Relaxed point defects in ZrTi4N6 (Cmcm)

Each is one defect in a periodic cell, named by the atoms that it adds and removes. Nearby atoms may have rearranged, and its site needn't be the most stable one. Unless it was free, the lattice is the bulk crystal's, which may come from another functional.

One N vacancy (N59Ti40Zr10), relaxed in r2SCAN:
109
Lattice="-7.436 -4.9225 0 7.436 -4.9225 0 0 0 15.1668" pbc="T T T"
N -4.465 -4.919 -0.001
N -1.486 -4.92 0.006
N 1.486 -4.92 0.006
N 4.465 -4.919 -0.001
Ti -1.485 -8.515 0.684
Ti 1.485 -8.515 0.684
Ti -2.954 -3.583 0.713
Ti 0 -3.598 0.718
Ti 2.954 -3.583 0.713
N -2.991 -7.188 1.296
N 0 -7.191 1.283
N 2.991 -7.188 1.296
N -1.477 -2.273 1.327
N 1.477 -2.273 1.327
Ti 0 -0.908 1.817
Ti -4.471 -5.92 2.031
Ti -1.489 -5.938 2.029
Ti 1.489 -5.938 2.029
Ti 4.471 -5.92 2.031
N -5.946 -4.525 2.47
N -2.976 -4.539 2.474
N 0 -4.535 2.474
N 2.976 -4.539 2.474
N 5.946 -4.525 2.47
Zr 0 -8.405 3.792
N -4.501 -6.781 3.792
N -1.487 -6.784 3.792
N 1.487 -6.784 3.792
N 4.501 -6.781 3.792
Zr -1.502 -3.465 3.792
Zr 1.502 -3.465 3.792
Zr -4.459 -3.429 3.792
Zr 4.459 -3.429 3.792
N -5.946 -4.525 5.114
N -2.976 -4.539 5.109
N 0 -4.535 5.11
N 2.976 -4.539 5.109
N 5.946 -4.525 5.114
Ti -4.471 -5.92 5.552
Ti -1.489 -5.938 5.555
Ti 1.489 -5.938 5.555
Ti 4.471 -5.92 5.552
Ti 0 -0.908 5.767
N -2.991 -7.188 6.287
N 0 -7.191 6.3
N 2.991 -7.188 6.287
N -1.477 -2.273 6.256
N 1.477 -2.273 6.256
Ti -1.485 -8.515 6.899
Ti 1.485 -8.515 6.899
Ti -2.954 -3.583 6.871
Ti 0 -3.598 6.865
Ti 2.954 -3.583 6.871
N 0 -9.835 7.595
N -4.465 -4.919 7.584
N -1.486 -4.92 7.577
N 1.486 -4.92 7.577
N 4.465 -4.919 7.584
Ti -2.968 -6.248 8.279
Ti 0 -6.241 8.283
Ti 2.968 -6.248 8.279
Ti -1.486 -1.331 8.269
Ti 1.486 -1.331 8.269
N -1.496 -7.559 8.883
N 1.496 -7.559 8.883
N -2.98 -2.654 8.87
N 2.98 -2.654 8.87
N 0 -2.647 8.875
Ti 0 -8.861 9.569
Ti -4.46 -3.914 9.603
Ti -1.489 -3.909 9.61
Ti 1.489 -3.909 9.61
Ti 4.46 -3.914 9.603
N -2.976 -5.314 10.045
N 0 -5.314 10.046
N 2.976 -5.314 10.045
N -5.941 -5.32 10.052
N 5.941 -5.32 10.052
N 0 -7.995 11.375
Zr -4.461 -6.395 11.375
Zr -1.483 -6.423 11.375
Zr 1.483 -6.423 11.375
Zr 4.461 -6.395 11.375
N -4.458 -3.075 11.375
N -1.487 -3.069 11.375
N 1.487 -3.069 11.375
N 4.458 -3.075 11.375
Zr 0 -1.466 11.375
N -5.941 -5.32 12.698
N -2.976 -5.314 12.706
N 0 -5.314 12.704
N 2.976 -5.314 12.706
N 5.941 -5.32 12.698
Ti -4.46 -3.914 13.147
Ti -1.489 -3.909 13.14
Ti 1.489 -3.909 13.14
Ti 4.46 -3.914 13.147
Ti 0 -8.861 13.181
N -1.496 -7.559 13.867
N 1.496 -7.559 13.867
N -2.98 -2.654 13.88
N 2.98 -2.654 13.88
N 0 -2.647 13.875
Ti -2.968 -6.248 14.471
Ti 0 -6.241 14.467
Ti 2.968 -6.248 14.471
Ti -1.486 -1.331 14.481
Ti 1.486 -1.331 14.481
N 0 -9.835 15.155
